Relaxed structures from a DFT study of C on O's site in a stack of amorphous HfO2 and amorphous SiO2 between TiN(001) electrodes with 1.7 more O per nm²

They can include metastable forms and reference structures, such as a clean host or a free molecule. Learned potentials proposed many of the starting structures, and made any amorphous part.

A periodic cell (CHf35N65O121Si24Ti65), relaxed in r2SCAN:
311
Lattice="10.79 0 0 0 10.79 0 -0.2897 2.055 31.5144" pbc="T T T"
N 6.404 0.269 0.035
N 3.955 1.92 0.038
N 5.557 4.392 0.009
N 4.708 8.528 0.048
N 8.88 9.394 0.02
N 2.266 10.2 0.024
N 8.075 2.72 0.092
Ti 3.503 3.992 0.13
N 9.72 5.246 0.054
Ti 1.028 5.666 0.118
Ti 5.139 6.465 0.131
N 7.201 6.855 0.055
Ti 2.664 8.116 0.13
Ti 4.335 10.606 0.063
Ti 5.982 2.312 0.151
N 9.306 7.306 2.048
Ti 6.441 0.241 2.132
N 8.497 0.665 2.085
Ti 10.565 1.075 2.059
N 1.834 1.492 2.064
Ti 3.885 1.886 2.118
N 6.002 2.315 2.115
Ti 8.132 2.732 2.105
N 10.15 3.151 2.074
Ti 1.396 3.515 2.116
N 3.499 3.978 2.11
Ti 5.617 4.4 2.147
N 7.653 4.801 2.091
Ti 9.692 5.225 2.105
N 0.998 5.64 2.092
Ti 3.072 6.05 2.109
N 5.163 6.473 2.108
Ti 7.268 6.894 2.113
Ti 0.542 7.745 2.121
N 2.658 8.137 2.1
Ti 4.769 8.562 2.136
N 6.831 8.963 2.074
Ti 8.896 9.384 2.095
N 0.173 9.802 2.057
Ti 2.227 10.246 2.104
N 4.334 10.621 2.102
N 10.563 1.081 4.214
N 3.91 1.905 4.238
Ti 6.002 2.312 4.211
N 8.074 2.732 4.231
N 1.42 3.564 4.219
Ti 3.49 3.986 4.21
N 5.581 4.393 4.231
N 9.724 5.225 4.221
Ti 1.015 5.648 4.203
N 3.085 6.057 4.238
Ti 5.154 6.471 4.211
N 7.246 6.882 4.229
Ti 9.311 7.297 4.192
N 0.592 7.723 4.208
Ti 2.669 8.125 4.205
N 4.758 8.544 4.226
Ti 6.842 8.966 4.216
N 8.902 9.376 4.208
Ti 0.178 9.797 4.239
N 2.254 10.214 4.221
Ti 4.337 10.622 4.224
N 6.419 11.03 4.226
Ti 8.491 0.669 4.276
Ti 1.84 1.493 4.267
Ti 10.137 3.145 4.262
Ti 7.665 4.8 4.265
N 5.997 2.313 6.331
Ti 1.4 3.571 6.331
N 3.492 3.988 6.32
Ti 5.577 4.404 6.313
Ti 9.721 5.26 6.318
N 1.007 5.649 6.343
N 5.178 6.471 6.33
N 9.318 7.296 6.331
Ti 0.578 7.72 6.301
N 2.681 8.133 6.332
Ti 4.786 8.531 6.309
Ti 8.91 9.339 6.319
Ti 2.259 10.205 6.339
N 4.343 10.616 6.338
Ti 6.432 11.011 6.318
N 8.494 0.652 6.362
Ti 10.566 1.058 6.351
N 1.834 1.493 6.355
Ti 3.912 1.924 6.388
Ti 8.06 2.744 6.37
N 10.131 3.15 6.38
N 7.654 4.808 6.364
Ti 3.096 6.052 6.386
Ti 7.256 6.884 6.353
N 6.843 8.956 6.377
N 0.189 9.788 6.356
Ti 4.376 10.544 8.331
Ti 8.485 0.622 8.423
Ti 1.786 1.514 8.406
Ti 5.987 2.309 8.412
Ti 10.144 3.192 8.438
N 1.392 3.595 8.441
Ti 3.476 4.007 8.377
N 5.554 4.39 8.354
N 9.74 5.199 8.391
Ti 0.977 5.671 8.438
Ti 5.178 6.489 8.414
N 0.623 7.727 8.387
Ti 2.697 8.155 8.424
N 4.791 8.561 8.388
N 8.927 9.376 8.389
Ti 0.209 9.743 8.434
N 6.408 11.016 8.435
N 10.569 1.069 8.525
N 3.897 1.893 8.513
Ti 7.644 4.755 8.457
N 7.248 6.877 8.525
N 2.304 10.21 8.499
N 8.058 2.715 8.592
N 3.099 6.059 8.55
Ti 6.86 9.023 8.573
Ti 9.369 7.292 8.685
O 5.888 2.392 10.422
O 2.847 8.048 10.44
O 7.548 4.705 10.479
O 5.19 6.451 10.465
C 9.274 7.151 10.543
O 0.408 9.906 10.464
O 8.582 11.424 10.475
O 1.715 1.849 10.589
O 3.185 3.978 10.598
O 1.088 5.744 10.6
O 7.054 8.93 10.572
Hf 3.888 2.023 10.661
O 10.13 3.008 10.664
Hf 3.286 6.092 10.739
Hf 7.248 6.756 10.787
Hf 7.806 2.728 10.954
Hf 10.636 0.97 11.109
O 3.923 10.789 11.297
Hf 1.072 3.872 11.41
Hf 2.16 9.673 11.381
Hf 7.92 10.115 11.989
Hf 10.54 6.958 12.073
O 6.869 1.121 12.466
O 1.452 8.125 12.583
O 1.245 11.079 12.603
O 9.451 1.2 12.716
O 4.183 2.187 12.671
O 10.586 4.946 12.707
O 2.652 5.475 12.711
O 9.47 8.958 12.737
O 7.961 3.511 12.852
O 7.155 6.693 12.888
O 5.138 4.576 13.032
O 6.162 9.522 12.962
Hf 4.946 11.166 13.228
O 1.602 2.968 13.304
O 4.218 7.709 13.715
Hf 3.498 3.802 13.807
Hf 6.832 4.868 13.826
Hf 2.43 7.088 14.001
Hf 8.06 1.789 14.096
O 10.167 6.959 14.234
Hf 6.13 7.935 14.204
O 3.306 10.356 14.244
Hf 1.786 1.071 14.395
O 8.245 10.458 14.457
Hf 10.434 4.921 14.71
Hf 9.777 9.032 14.722
O 3.536 2.037 15.003
O 5.951 11.642 14.95
O 9.617 3.028 15.089
O 0.132 10.773 15.104
O 6.701 3.256 15.171
O 1.558 5.565 15.154
O 5.995 6.188 15.227
O 1.639 8.436 15.382
O 7.933 8.224 15.542
O 8.417 5.244 15.563
O 4.142 4.258 15.718
O 5.433 9.13 15.778
Hf 3.458 9.287 16.128
O 8.14 1.519 16.239
O 1.224 2.095 16.251
Hf 5.064 2.292 16.258
O 3.389 7.051 16.347
Hf 7.087 10.342 16.264
Hf 10.183 1.192 16.615
O 10.233 8.057 16.739
Hf 8.12 3.538 16.811
Hf 4.913 5.728 16.819
Hf 1.273 6.921 16.846
O 10.527 5.522 16.868
O 3.049 10.991 16.904
Hf 8.568 6.796 16.968
O 9.035 10.277 17.177
O 6.126 3.949 17.504
O 6.02 11.621 17.526
O 6.625 6.797 17.706
O 9.827 2.872 17.756
Hf 2.169 1.669 18.021
O 4.04 2.596 18.104
O 1.425 8.549 18.212
O 6.869 9.358 18.163
O 0.466 11.148 18.175
O 8.546 5.007 18.334
O 4.037 9.043 18.464
Hf 10.246 9.312 18.465
Hf -0.03 4.395 18.646
O 1.516 5.866 18.634
O 4.335 6.274 18.689
O 9.067 7.51 19.021
Hf 5.627 7.966 19.044
O 7.483 2.175 19.12
O 1.441 3.223 19.089
Hf 5.762 3.11 19.307
Hf 7.003 11.015 19.312
Hf 2.479 9.24 19.743
O 2.699 11.383 19.88
O 8.947 10.37 19.992
Hf 2.87 5.777 20.096
O 5.305 12.042 20.145
Hf 8.311 5.985 20.154
O 0.419 9.365 20.436
O 6.955 4.334 20.591
O 4.493 4.528 20.596
O 10.068 4.831 20.589
O 6.209 6.69 20.612
O 6.239 9.409 20.598
O 3.071 7.634 20.681
Si 3.899 11.744 20.905
Si 9.969 10.076 21.242
Si 5.79 5.253 21.287
O 1.644 5.207 21.573
O 4.089 10.287 21.633
O 3.731 2.177 21.946
Si 0.23 4.592 21.979
Si 5.638 9.833 22.033
O 10.504 11.384 21.985
O 8.317 6.289 22.077
O 0.352 3.024 22.328
O 9.266 9.089 22.315
O 6.479 11.143 22.514
O 5.662 5.197 22.877
Si 0.411 1.593 23.037
O 5.601 8.74 23.208
O 10.296 5.231 23.276
O 1.945 11.92 23.324
Si 3.337 1.912 23.528
O 6.524 2.808 23.511
Si 8.853 5.931 23.544
O 0.614 8.46 23.646
Si 9.79 8.665 23.803
Si 6.192 12.051 23.85
O 3.165 9.2 24.025
Si 6.352 4.326 24.08
O 4.588 11.868 24.145
O 7.806 4.983 24.349
O 9.069 7.327 24.326
O 3.151 3.207 24.468
Si 4.593 8.564 24.464
O 10.491 12.253 24.48
Si 1.742 8.895 24.731
O 4.308 7.006 24.791
O 9.533 9.846 24.863
O 7.076 11.485 25.035
O 5.37 4.279 25.366
O 1.242 10.239 25.454
Si -0.221 10.944 25.462
Si 3.825 3.932 25.775
O 1.954 7.685 25.791
O 5.133 9.193 25.855
O 2.941 5.247 26.084
Si 3.282 6.798 26.058
Si 7.166 11.582 26.66
O 7.888 2.206 26.947
O 10.256 11.349 26.957
O 7.872 10.206 27.138
O 3.764 3.131 27.16
O 5.634 11.736 27.179
O 4.017 7.37 27.393
Si 4.931 8.723 27.425
O 8.227 4.806 27.571
O 8.687 7.498 27.596
O 1.716 12.437 27.629
O 10.199 3.015 27.817
Si 8.596 3.264 27.963
Si 0.137 12.372 28.024
O 6.333 8.464 28.139
Si 7.923 8.881 28.102
O 4.178 9.892 28.279
Si 2.839 2.546 28.37
Si 8.553 6.119 28.507
Si 5.013 11.274 28.602
O 3.943 12.389 29.203
O 2.097 3.513 29.399
O 9.819 5.632 29.418
O 8.107 2.907 29.456
O 7.357 6.489 29.541
O 8.685 9.282 29.462
O -0.065 11.801 29.493
O 6.256 11.05 29.564
Ti 9.912 5.26 31.243
Ti 8.17 2.747 31.277
Ti 1.63 3.555 31.274
Ti 7.314 6.829 31.349
Ti 8.979 9.332 31.282
Ti -0.113 11.83 31.329
Ti 6.526 11.039 31.421
N 10.294 3.166 31.498
N 1.152 5.625 31.489
N 2.793 8.11 31.474
N 0.301 9.753 31.507

A periodic cell (CHf35N65O121Si24Ti65), relaxed in r2SCAN:
311
Lattice="10.79 0 0 0 10.79 0 -0.2897 2.055 31.5144" pbc="T T T"
N 6.361 0.276 0.04
N 3.909 1.927 0.048
N 5.512 4.399 0.014
N 0.545 7.707 -0.003
N 8.835 9.399 0.026
N 2.218 10.208 0.025
N 8.029 2.729 0.098
Ti 3.458 3.998 0.138
N 9.674 5.253 0.068
Ti 0.98 5.674 0.127
Ti 5.093 6.474 0.138
N 7.156 6.866 0.061
Ti 2.615 8.124 0.133
N 4.663 8.535 0.05
Ti 4.292 10.613 0.075
Ti 5.935 2.32 0.159
Ti 6.387 0.247 2.136
N 8.449 0.673 2.09
Ti 10.521 1.08 2.068
N 1.787 1.498 2.075
Ti 3.837 1.889 2.127
N 5.952 2.321 2.124
Ti 8.083 2.734 2.111
N 10.102 3.157 2.08
Ti 1.347 3.521 2.123
N 3.45 3.985 2.114
N 7.605 4.809 2.1
Ti 9.641 5.231 2.116
N 0.95 5.648 2.098
Ti 3.026 6.061 2.116
N 5.114 6.48 2.113
Ti 7.215 6.901 2.113
N 9.258 7.313 2.065
Ti 0.497 7.758 2.127
N 2.608 8.146 2.106
Ti 4.714 8.572 2.143
N 6.782 8.97 2.09
Ti 8.851 9.394 2.102
N 0.126 9.81 2.063
Ti 2.18 10.254 2.103
N 4.285 10.629 2.113
Ti 5.569 4.406 2.154
N 10.511 1.088 4.227
Ti 5.946 2.314 4.221
N 8.021 2.737 4.243
N 1.366 3.569 4.224
Ti 3.436 3.986 4.214
N 5.528 4.399 4.236
N 9.672 5.232 4.224
Ti 0.965 5.653 4.204
N 3.032 6.064 4.239
Ti 5.1 6.476 4.207
N 7.192 6.886 4.232
Ti 9.257 7.309 4.217
N 0.539 7.732 4.214
Ti 2.615 8.14 4.218
N 4.702 8.553 4.23
Ti 6.785 8.975 4.246
N 8.852 9.385 4.205
Ti 0.13 9.812 4.249
N 2.202 10.223 4.247
Ti 4.283 10.635 4.228
N 6.367 11.039 4.236
Ti 8.437 0.67 4.275
Ti 1.791 1.498 4.286
N 3.859 1.912 4.252
Ti 10.088 3.15 4.274
Ti 7.611 4.808 4.269
N 5.938 2.318 6.343
Ti 1.34 3.58 6.336
N 3.434 3.992 6.322
Ti 5.524 4.395 6.316
Ti 9.666 5.255 6.316
N 0.95 5.656 6.34
N 5.118 6.473 6.32
N 9.261 7.303 6.349
Ti 0.539 7.732 6.305
N 2.622 8.142 6.327
Ti 4.7 8.545 6.309
Ti 8.882 9.357 6.306
Ti 6.366 11.041 6.337
N 8.435 0.66 6.372
Ti 10.508 1.075 6.367
N 1.779 1.503 6.374
Ti 3.855 1.924 6.411
Ti 8.004 2.746 6.388
N 10.076 3.157 6.388
N 7.599 4.802 6.354
Ti 3.048 6.063 6.386
Ti 7.185 6.859 6.365
N 6.787 8.958 6.359
N 0.138 9.803 6.364
Ti 2.2 10.214 6.393
N 4.285 10.624 6.361
Ti 8.405 0.612 8.442
Ti 1.735 1.555 8.426
Ti 5.924 2.315 8.429
Ti 10.084 3.196 8.438
N 1.328 3.612 8.444
Ti 3.419 4.014 8.372
N 5.502 4.397 8.375
Ti 7.598 4.749 8.416
N 9.668 5.238 8.433
Ti 0.89 5.686 8.423
Ti 5.13 6.486 8.387
N 0.55 7.734 8.405
Ti 2.651 8.152 8.4
N 4.745 8.557 8.394
Ti 6.811 8.987 8.358
N 8.861 9.372 8.376
Ti 0.107 9.742 8.444
Ti 4.352 10.554 8.376
N 3.84 1.904 8.539
N 3.032 6.07 8.517
N 7.183 6.862 8.539
N 6.359 11.004 8.474
N 10.511 1.087 8.552
N 8 2.701 8.607
Ti 9.292 7.305 8.562
N 2.252 10.216 8.677
O 2.862 8.066 10.413
O 5.824 2.438 10.488
O 7.607 4.65 10.513
O 5.128 6.495 10.526
O 0.214 9.919 10.465
O 8.519 11.417 10.511
O 1.661 1.914 10.591
O 3.108 4.019 10.566
O 0.944 5.809 10.583
C 9.02 7.609 10.608
Hf 3.832 2.095 10.686
O 10.068 3.029 10.69
Hf 3.207 6.109 10.665
Hf 7.136 6.537 10.783
O 7.874 8.561 10.846
Hf 7.763 2.646 10.985
Hf 10.61 1.004 11.07
Hf 2.145 9.779 11.051
O 3.973 10.817 11.2
Hf 0.991 3.942 11.406
Hf 10.473 7.046 12.061
Hf 8.093 10.149 12.2
O 1.402 8.194 12.395
O 6.853 1.141 12.495
O 1.323 11.109 12.492
O 2.633 5.507 12.614
O 9.437 1.1 12.722
O 3.864 2.112 12.75
O 10.456 4.993 12.658
O 6.201 9.47 12.843
O 7.949 3.452 12.897
O 7.106 6.566 12.883
O 9.536 8.841 12.906
Hf 4.972 11.177 13.135
O 5.112 4.443 13.236
O 1.394 3.147 13.468
Hf 2.284 7.158 13.84
O 4.151 7.722 13.849
Hf 6.863 4.8 13.928
Hf 3.38 3.943 14.015
Hf 6.113 7.893 14.143
Hf 8.06 1.765 14.165
O 10.579 6.922 14.241
Hf 1.865 1.076 14.277
O 3.386 10.389 14.251
O 8.266 10.429 14.412
Hf -0.106 4.659 14.648
Hf 9.955 8.953 14.867
O 5.971 11.624 14.915
O 1.868 5.447 15.025
O 0.273 10.747 15.002
O 3.519 2.121 15.101
O 9.689 2.871 15.083
O 6.792 3.199 15.291
O 6.094 6.196 15.285
O 1.686 8.399 15.392
O 8.022 8.13 15.466
O 8.567 5.141 15.557
O 5.53 9.081 15.752
O 4.221 4.276 15.863
Hf 3.53 9.241 16.05
O 1.29 2.05 16.227
Hf 7.155 10.278 16.233
O 8.211 1.4 16.313
Hf 5.096 2.269 16.276
O 3.472 7.087 16.515
Hf 10.288 1.119 16.55
O 0.078 5.199 16.741
Hf 1.421 6.781 16.822
O 10.319 7.786 16.764
Hf 4.994 5.775 16.896
Hf 8.562 6.702 16.883
O 9.282 10.042 16.861
O 3.166 10.904 16.941
Hf 8.167 3.423 16.954
O 6.053 11.548 17.488
O 6.189 4.016 17.569
O 6.72 6.811 17.74
O 9.907 2.752 17.789
Hf 2.236 1.591 17.986
O 4.109 2.568 18.13
O 0.541 11.071 18.119
O 1.484 8.473 18.184
O 7.051 9.383 18.156
O 8.721 4.995 18.297
Hf 10.315 9.192 18.41
Hf 0.098 4.299 18.613
O 4.171 9.037 18.559
O 1.606 5.83 18.668
O 4.465 6.294 18.791
O 7.498 2.253 18.984
O 9.112 7.515 19.039
O 1.54 3.128 19.092
Hf 5.771 8 19.095
Hf 5.748 3.177 19.332
Hf 7.045 11.073 19.273
Hf 2.529 9.227 19.701
O 9.017 10.43 19.889
O 2.768 11.356 19.875
Hf 2.945 5.811 20.149
Hf 8.44 5.965 20.149
O 5.38 12.076 20.145
O 0.449 9.351 20.375
O 7.036 4.364 20.575
O 10.185 4.827 20.572
O 6.354 9.466 20.6
O 4.581 4.56 20.657
O 6.317 6.734 20.66
O 3.05 7.661 20.733
Si 3.964 11.744 20.893
Si 10.013 10.103 21.161
Si 5.899 5.292 21.315
O 1.744 5.186 21.614
O 4.191 10.311 21.64
O 3.776 2.188 21.918
O 10.584 11.384 21.926
Si 0.314 4.587 21.982
Si 5.739 9.876 22.038
O 8.417 6.254 22.069
O 9.288 9.132 22.245
O 0.412 3.015 22.303
O 6.576 11.186 22.516
O 5.77 5.229 22.903
Si 0.472 1.583 23.002
O 5.676 8.783 23.212
O 10.382 5.221 23.285
O 2.006 11.922 23.312
Si 3.393 1.927 23.505
O 6.606 2.837 23.534
Si 8.943 5.93 23.548
O 0.656 8.531 23.564
Si 9.828 8.707 23.732
Si 6.258 12.08 23.855
O 3.209 9.237 23.998
Si 6.434 4.351 24.114
O 4.652 11.892 24.118
O 9.147 7.355 24.277
O 3.212 3.221 24.444
O 7.892 5.005 24.38
Si 4.636 8.602 24.445
O 10.531 12.253 24.434
Si 1.774 8.925 24.676
O 4.35 7.04 24.758
O 9.555 9.867 24.812
O 7.11 11.492 25.049
O 5.421 4.293 25.379
O 1.261 10.243 25.439
Si -0.2 10.956 25.432
O 1.966 7.684 25.704
Si 3.866 3.947 25.762
O 5.151 9.226 25.846
O 2.98 5.267 26.037
Si 3.302 6.821 26.004
Si 7.172 11.591 26.674
O 10.259 11.375 26.92
O 7.883 2.218 26.96
O 3.756 3.154 27.15
O 7.877 10.216 27.152
O 5.635 11.749 27.179
O 4.001 7.402 27.354
Si 4.92 8.749 27.41
O 8.202 4.814 27.583
O 8.664 7.502 27.605
O 1.702 12.458 27.626
O 10.183 3.029 27.831
Si 8.581 3.277 27.981
Si 0.122 12.382 28.017
O 6.313 8.482 28.138
Si 7.905 8.887 28.111
O 4.158 9.915 28.259
Si 2.826 2.57 28.361
Si 8.522 6.128 28.52
Si 4.994 11.293 28.596
O 3.926 12.41 29.195
O 2.08 3.531 29.396
O 9.784 5.641 29.434
O 8.081 2.916 29.469
O 7.321 6.501 29.546
O 8.658 9.283 29.476
O -0.095 11.799 29.481
O 6.226 11.059 29.57
Ti 8.124 2.754 31.291
Ti 1.588 3.566 31.266
Ti 9.869 5.262 31.259
Ti 8.936 9.341 31.295
Ti -0.154 11.84 31.324
Ti 7.269 6.833 31.356
Ti 6.483 11.046 31.424
N 10.254 3.173 31.501
N 1.108 5.63 31.497
N 2.745 8.118 31.481

A periodic cell (CHf35N65O121Si24Ti65), relaxed in r2SCAN:
311
Lattice="10.79 0 0 0 10.79 0 -0.2897 2.055 31.5144" pbc="T T T"
N 6.378 0.312 0.017
N 3.928 1.966 0.025
N 9.698 5.284 0.045
N 7.175 6.899 0.045
N 0.564 7.746 -0.003
N 4.682 8.572 0.04
N 8.853 9.436 0.011
N 2.24 10.244 0.009
Ti 5.953 2.361 0.133
N 8.044 2.76 0.081
Ti 3.473 4.04 0.113
Ti 1 5.713 0.107
Ti 5.112 6.514 0.118
Ti 2.633 8.163 0.122
Ti 4.314 10.64 0.052
Ti 10.538 1.122 2.037
N 1.806 1.54 2.048
N 9.276 7.354 2.043
Ti 6.408 0.287 2.118
N 8.467 0.713 2.069
Ti 3.854 1.936 2.103
N 5.97 2.364 2.095
Ti 8.102 2.78 2.095
N 10.121 3.197 2.057
Ti 1.369 3.563 2.1
N 3.469 4.03 2.092
Ti 5.583 4.451 2.127
N 7.622 4.849 2.072
Ti 9.664 5.278 2.093
N 0.968 5.689 2.085
Ti 3.038 6.105 2.1
N 5.131 6.523 2.096
Ti 7.234 6.94 2.106
Ti 0.514 7.79 2.111
N 2.627 8.187 2.097
Ti 4.737 8.609 2.122
N 6.8 9.011 2.065
Ti 8.87 9.433 2.089
N 0.142 9.85 2.054
Ti 2.195 10.292 2.094
N 4.304 10.669 2.087
N 6.382 0.295 4.21
N 10.529 1.135 4.197
Ti 1.803 1.551 4.248
N 3.876 1.963 4.217
Ti 5.965 2.367 4.192
N 8.039 2.784 4.208
Ti 10.106 3.195 4.24
N 1.386 3.618 4.198
Ti 3.455 4.044 4.19
N 5.546 4.449 4.211
Ti 7.632 4.853 4.244
N 9.688 5.277 4.204
Ti 0.977 5.703 4.203
N 3.049 6.115 4.228
Ti 5.118 6.53 4.194
N 7.208 6.936 4.211
Ti 9.277 7.355 4.185
N 0.556 7.779 4.218
Ti 2.631 8.181 4.21
N 4.719 8.6 4.215
Ti 6.798 9.02 4.212
N 8.865 9.428 4.2
Ti 0.146 9.852 4.24
N 2.219 10.27 4.209
Ti 4.3 10.676 4.201
Ti 8.458 0.72 4.253
N 8.452 0.711 6.343
Ti 10.527 1.111 6.345
N 1.798 1.561 6.34
N 5.959 2.374 6.311
Ti 8.018 2.799 6.325
Ti 1.37 3.637 6.301
N 3.455 4.053 6.3
Ti 5.537 4.459 6.293
N 7.613 4.863 6.342
Ti 9.681 5.307 6.296
N 0.967 5.711 6.323
N 5.13 6.535 6.32
Ti 7.205 6.937 6.309
N 9.275 7.354 6.321
Ti 0.545 7.79 6.338
N 2.636 8.198 6.34
Ti 4.723 8.603 6.306
Ti 8.862 9.406 6.309
N 0.149 9.852 6.338
Ti 2.22 10.274 6.319
N 4.301 10.683 6.328
Ti 6.388 11.079 6.297
Ti 3.878 1.99 6.362
N 10.096 3.203 6.356
Ti 3.055 6.118 6.367
N 6.791 9.015 6.364
N 5.517 4.46 8.33
N 9.688 5.237 8.349
Ti 4.313 10.632 8.337
Ti 8.422 0.67 8.41
Ti 1.761 1.617 8.402
Ti 5.964 2.374 8.403
Ti 10.099 3.239 8.432
N 1.362 3.66 8.397
Ti 3.438 4.12 8.366
Ti 7.611 4.797 8.44
Ti 0.934 5.671 8.392
Ti 5.143 6.556 8.41
Ti 2.704 8.237 8.424
N 4.727 8.633 8.417
N 8.859 9.451 8.357
Ti 0.19 9.869 8.394
N 2.256 10.293 8.416
N 6.361 11.086 8.412
N 10.531 1.12 8.549
N 3.866 1.984 8.481
N 8.021 2.772 8.538
N 7.178 6.926 8.496
N 0.55 7.792 8.524
Ti 6.765 9.08 8.54
N 3.065 6.156 8.559
Ti 9.214 7.334 8.566
O 5.903 2.468 10.381
C 9.233 7.151 10.435
O 3.215 4.128 10.506
O 7.532 4.759 10.451
O 1.101 5.806 10.508
O 5.163 6.525 10.454
O 2.619 8.149 10.548
O 0.484 9.902 10.484
O 8.485 11.467 10.451
O 1.679 1.956 10.596
Hf 3.88 2.186 10.628
O 10.07 3.089 10.588
O 6.944 8.934 10.551
Hf 0.301 7.787 10.741
Hf 7.235 6.78 10.803
Hf 3.294 6.176 10.861
Hf 10.566 1.029 11.014
Hf 7.824 2.786 11.025
O 3.967 10.96 11.185
Hf 0.985 3.996 11.516
Hf 2.329 9.885 11.763
Hf 7.691 10.178 11.944
O 6.777 1.233 12.475
O 9.281 9.129 12.525
O 9.35 1.487 12.592
O 4.175 2.446 12.595
O 1.09 8.36 12.646
O 1.003 11.202 12.567
O 2.441 5.38 12.653
O 10.521 4.794 12.798
O 7.81 3.629 12.88
O 6.949 6.791 12.886
O 5.944 9.617 12.983
O 5.003 4.781 13.229
O 3.77 7.589 13.182
Hf 4.863 11.45 13.286
O 1.59 2.928 13.409
O 3.099 10.411 13.657
Hf 6.779 4.978 13.936
Hf 1.92 7.083 13.886
Hf 5.54 7.901 13.927
Hf 3.399 3.886 13.952
Hf 8.041 1.848 14.1
Hf 1.726 1.078 14.364
Hf 9.754 9.001 14.414
O 8.217 10.5 14.375
O 10.509 7.025 14.508
Hf 10.437 4.9 14.713
O 3.649 1.885 14.844
O 5.974 11.601 14.967
O 9.593 3.041 15.125
O 0.076 10.673 15.086
O 6.689 3.259 15.214
O 1.655 5.431 15.155
O 5.838 6.34 15.248
O 1.956 8.367 15.477
O 8.396 5.284 15.576
O 8.133 8.3 15.609
O 5.264 9.047 15.662
O 4.131 4.106 15.872
Hf 7.098 10.212 16.15
O 8.175 1.459 16.201
O 1.274 1.96 16.254
Hf 5.077 2.173 16.31
Hf 10.183 1.101 16.642
O 3.44 6.892 16.685
Hf 3.518 9.079 16.66
Hf 8.163 3.484 16.847
O 3.226 10.99 16.823
O 10.571 5.474 16.907
Hf 4.986 5.627 16.901
Hf 1.329 6.85 16.892
O 10.364 8.065 16.944
Hf 8.662 6.825 16.985
O 8.917 10.382 17.518
O 6.086 11.482 17.48
O 6.175 3.841 17.565
O 9.906 2.79 17.743
O 6.721 6.654 17.722
Hf 2.234 1.551 18.046
O 6.831 9.19 18.065
O 4.117 2.451 18.185
O 1.666 8.572 18.24
O 0.538 11.06 18.175
O 8.643 4.907 18.38
Hf 10.336 9.286 18.548
Hf 0.031 4.324 18.646
O 1.555 5.827 18.697
O 4.162 8.943 18.665
O 4.494 6.141 18.83
O 7.592 2.067 19.035
O 1.545 3.159 19.041
O 9.064 7.449 19.101
Hf 5.791 7.806 19.12
Hf 7.213 10.862 19.166
Hf 5.875 2.97 19.355
O 2.788 11.245 19.885
Hf 2.555 9.083 19.953
Hf 2.953 5.604 20.128
O 9.059 10.254 20.103
O 5.458 11.872 20.116
Hf 8.416 5.871 20.202
O 0.497 9.185 20.509
O 7.062 4.189 20.644
O 10.182 4.723 20.614
O 6.443 9.292 20.59
O 4.596 4.38 20.669
O 6.353 6.554 20.686
O 3.109 7.432 20.804
Si 4.042 11.598 20.856
Si 5.897 5.112 21.336
Si 10.05 9.907 21.342
O 1.767 4.999 21.62
O 4.222 10.12 21.569
O 3.848 2.012 21.915
Si 0.325 4.443 22.004
Si 5.796 9.725 22.002
O 8.459 6.163 22.134
O -0.136 11.185 22.067
O 0.37 2.862 22.312
O 9.319 8.939 22.404
O 6.578 11.053 22.516
O 5.781 5.114 22.928
Si 0.497 12.259 23.078
O 5.704 8.664 23.206
O 10.428 5.085 23.32
O 2.042 11.855 23.369
Si 3.449 1.824 23.507
O 6.596 2.717 23.511
Si 8.988 5.788 23.595
O 0.702 8.389 23.673
Si 6.276 11.959 23.844
Si 9.876 8.531 23.883
O 3.244 9.141 24.017
Si 6.463 4.225 24.116
O 4.676 11.763 24.142
O 3.294 3.15 24.413
O 7.933 4.839 24.391
O 9.21 7.169 24.408
Si 4.681 8.513 24.453
O 10.554 12.141 24.507
O 4.406 6.956 24.789
Si 1.833 8.835 24.75
O 9.609 9.714 24.939
O 7.157 11.422 25.043
O 5.482 4.19 25.404
O 1.316 10.163 25.495
Si -0.16 10.846 25.505
Si 3.918 3.865 25.751
O 2.05 7.622 25.8
O 5.195 9.153 25.85
O 3.04 5.187 26.049
Si 3.381 6.737 26.051
Si 7.192 11.569 26.664
O 7.886 2.208 26.942
O 10.288 11.295 26.98
O 3.789 3.071 27.134
O 7.906 10.211 27.163
O 5.649 11.711 27.158
O 4.099 7.318 27.393
Si 4.972 8.699 27.422
O 8.237 4.816 27.559
O 8.709 7.506 27.6
O 1.714 12.43 27.622
O 10.196 3.004 27.785
Si 8.598 3.271 27.949
Si 0.137 12.367 28.017
Si 7.95 8.886 28.116
O 6.363 8.478 28.163
O 4.191 9.868 28.255
Si 2.846 2.534 28.35
Si 8.557 6.125 28.502
Si 5.012 11.261 28.579
O 3.936 12.369 29.187
O 8.107 2.932 29.446
O 2.113 3.521 29.372
O 9.818 5.644 29.417
O 7.356 6.5 29.529
O 8.706 9.295 29.473
O -0.079 11.832 29.496
O 6.248 11.063 29.556
Ti 1.619 3.591 31.241
Ti 9.896 5.299 31.246
Ti 8.136 2.789 31.268
Ti 7.291 6.868 31.331
Ti 8.957 9.374 31.292
Ti -0.141 11.874 31.327
Ti 6.508 11.079 31.408
N 10.273 3.206 31.493
N 1.131 5.667 31.472
N 5.242 6.493 31.505
N 2.763 8.159 31.461
